Relaxed structures: Fm-3m NaF(100) on P-3m1 MgAl2C2(10-11)

4 cells of NaF(100) on 2 of MgAl2C2(10-11), with [011] along [1-210]; the film is strained by +4.7% and +0.4% in the plane and −0.7% along its normal. The learned potential PET-MAD placed the film on the substrate, for up to three pairs of terminations. DFT then relaxed up to 6 Å on each side of the interface, with the rest of the substrate held and the rest of the film rigid, and the same atoms of each slab alone.

The interface (28 Al, 28 C, 32 F, 14 Mg and 32 Na atoms), relaxed in r2SCAN+rVV10:
134
Lattice="3.3662 0 0 0 12.9119 0 0 0 48" pbc="T T F"
Al 3.363 2.27 6.626
Al 1.68 8.726 6.626
C 1.682 3.175 7.066
C 3.365 9.631 7.066
Mg 0.002 5.127 7.202
Mg 1.685 11.582 7.202
C 3.365 0.401 7.44
C 1.682 6.857 7.44
Al 1.681 1.175 8.15
Al 3.364 7.631 8.15
Al 1.683 3.653 9.026
Al 0 10.109 9.026
C 0 4.504 9.706
C 1.683 10.96 9.706
Mg 1.682 6.33 9.912
Mg 3.365 12.786 9.912
C 1.683 1.69 10.083
C 0 8.146 10.083
Al 3.366 2.558 10.706
Al 1.683 9.014 10.706
Al 0 4.968 11.663
Al 1.683 11.424 11.663
C 1.683 5.821 12.32
C 0 12.277 12.32
Mg 1.683 1.19 12.486
Mg 0 7.646 12.486
C 0 3.015 12.651
C 1.683 9.471 12.651
Al 1.683 3.869 13.309
Al 0 10.325 13.309
Al 1.683 6.285 14.264
Al 0 12.741 14.264
C 1.683 0.682 14.921
C 0 7.138 14.921
Mg 0 2.507 15.087
Mg 1.683 8.963 15.087
C 1.683 4.332 15.252
C 0 10.788 15.252
Al 0 5.185 15.91
Al 1.683 11.641 15.91
Al 1.683 1.145 16.865
Al 0 7.601 16.865
C 0 1.998 17.523
C 1.683 8.454 17.523
Mg 1.683 3.823 17.688
Mg 0 10.279 17.688
C 0 5.648 17.854
C 1.683 12.104 17.854
Al 3.365 0.049 18.512
Al 1.685 6.505 18.512
Al 3.308 2.464 19.464
Al 1.742 8.92 19.464
C 1.62 3.321 20.116
C 0.063 9.777 20.116
Mg 3.305 5.131 20.275
Mg 1.744 11.587 20.275
C 3.291 0.516 20.462
C 1.759 6.972 20.462
Al 1.596 1.378 21.121
Al 0.087 7.834 21.121
Al 1.558 3.819 22.064
Al 0.125 10.275 22.064
C 3.253 4.597 22.782
C 1.796 11.053 22.782
Mg 1.818 6.396 22.858
Mg 3.231 12.851 22.858
C 1.518 1.811 23.083
C 0.165 8.266 23.083
Al 3.193 2.713 23.606
Al 1.856 9.169 23.606
Na 0.478 4.92 25.368
Na 1.204 11.376 25.368
F 3.06 2.862 25.475
F 1.988 9.318 25.475
Na 1.318 1.307 25.616
Na 0.364 7.763 25.616
F 2.108 6.304 25.669
F 2.941 12.76 25.669
Na 2.594 3.051 27.792
F 0.779 4.654 27.79
Na 2.454 9.507 27.793
F 0.903 11.11 27.79
F 0.997 1.438 27.855
Na 2.378 6.263 27.866
F 0.685 7.894 27.856
Na 2.67 12.719 27.866
Na 0.88 1.44 30.097
F 2.541 3.052 30.088
Na 0.826 4.654 30.082
F 2.486 6.27 30.108
Na 0.802 7.895 30.097
F 2.507 9.508 30.088
Na 0.856 11.11 30.082
F 2.562 12.726 30.108
F 0.841 1.433 32.364
Na 2.524 3.047 32.364
F 0.841 4.661 32.364
Na 2.524 6.275 32.364
F 0.841 7.889 32.364
Na 2.524 9.503 32.364
F 0.841 11.117 32.364
Na 2.524 12.731 32.364
Na 0.841 1.433 34.621
F 2.524 3.047 34.621
Na 0.841 4.661 34.621
F 2.524 6.275 34.621
Na 0.841 7.889 34.621
F 2.524 9.503 34.621
Na 0.841 11.117 34.621
F 2.524 12.731 34.621
F 0.841 1.433 36.878
Na 2.524 3.047 36.878
F 0.841 4.661 36.878
Na 2.524 6.275 36.878
F 0.841 7.889 36.878
Na 2.524 9.503 36.878
F 0.841 11.117 36.878
Na 2.524 12.731 36.878
F 2.53 3.051 39.148
F 2.53 6.279 39.148
F 2.53 9.507 39.148
F 2.53 12.735 39.148
Na 0.847 1.437 39.152
Na 0.847 4.664 39.152
Na 0.847 7.892 39.152
Na 0.847 11.12 39.152
F 0.843 1.431 41.439
Na 2.525 3.045 41.408
F 0.843 4.659 41.439
Na 2.525 6.273 41.408
F 0.843 7.887 41.439
Na 2.525 9.501 41.408
F 0.843 11.115 41.439
Na 2.525 12.729 41.408

The strained slab of Fm-3m NaF(100) alone (32 F and 32 Na atoms), relaxed in r2SCAN+rVV10:
64
Lattice="3.3662 0 0 0 12.9119 0 0 0 30.24" pbc="T T F"
Na 0.842 1.428 7.198
F 2.528 3.043 7.165
Na 0.844 4.658 7.195
F 2.526 6.271 7.164
Na 0.842 7.886 7.198
F 2.525 9.499 7.167
Na 0.842 11.113 7.199
F 2.526 12.727 7.167
F 0.841 1.432 9.461
Na 2.524 3.044 9.457
F 0.841 4.662 9.459
Na 2.522 6.275 9.455
F 0.846 7.89 9.46
Na 2.531 9.5 9.456
F 0.843 11.117 9.462
Na 2.524 12.729 9.458
Na 0.841 1.439 11.732
F 2.523 3.053 11.732
Na 0.836 4.667 11.73
F 2.523 6.281 11.729
Na 0.836 7.896 11.732
F 2.528 9.507 11.729
Na 0.841 11.121 11.731
F 2.524 12.735 11.731
F 0.841 1.44 14
Na 2.525 3.054 14
F 0.841 4.668 14
Na 2.525 6.282 14
F 0.841 7.896 14
Na 2.525 9.51 14
F 0.841 11.124 14
Na 2.525 12.738 14
Na 0.841 1.44 16.257
F 2.525 3.054 16.257
Na 0.841 4.668 16.257
F 2.525 6.282 16.257
Na 0.841 7.896 16.257
F 2.525 9.51 16.257
Na 0.841 11.124 16.257
F 2.525 12.738 16.257
F 0.841 1.44 18.514
Na 2.525 3.054 18.514
F 0.841 4.668 18.514
Na 2.525 6.282 18.514
F 0.841 7.896 18.514
Na 2.525 9.51 18.514
F 0.841 11.124 18.514
Na 2.525 12.738 18.514
Na 0.847 1.444 20.788
F 2.531 3.058 20.784
Na 0.847 4.672 20.788
F 2.531 6.286 20.784
Na 0.847 7.9 20.788
F 2.531 9.514 20.784
Na 0.847 11.128 20.788
F 2.531 12.742 20.784
Na 2.525 3.052 23.044
Na 2.525 6.28 23.044
Na 2.525 9.508 23.044
Na 2.525 12.736 23.044
F 0.844 1.439 23.076
F 0.844 4.667 23.076
F 0.844 7.895 23.076
F 0.844 11.123 23.076
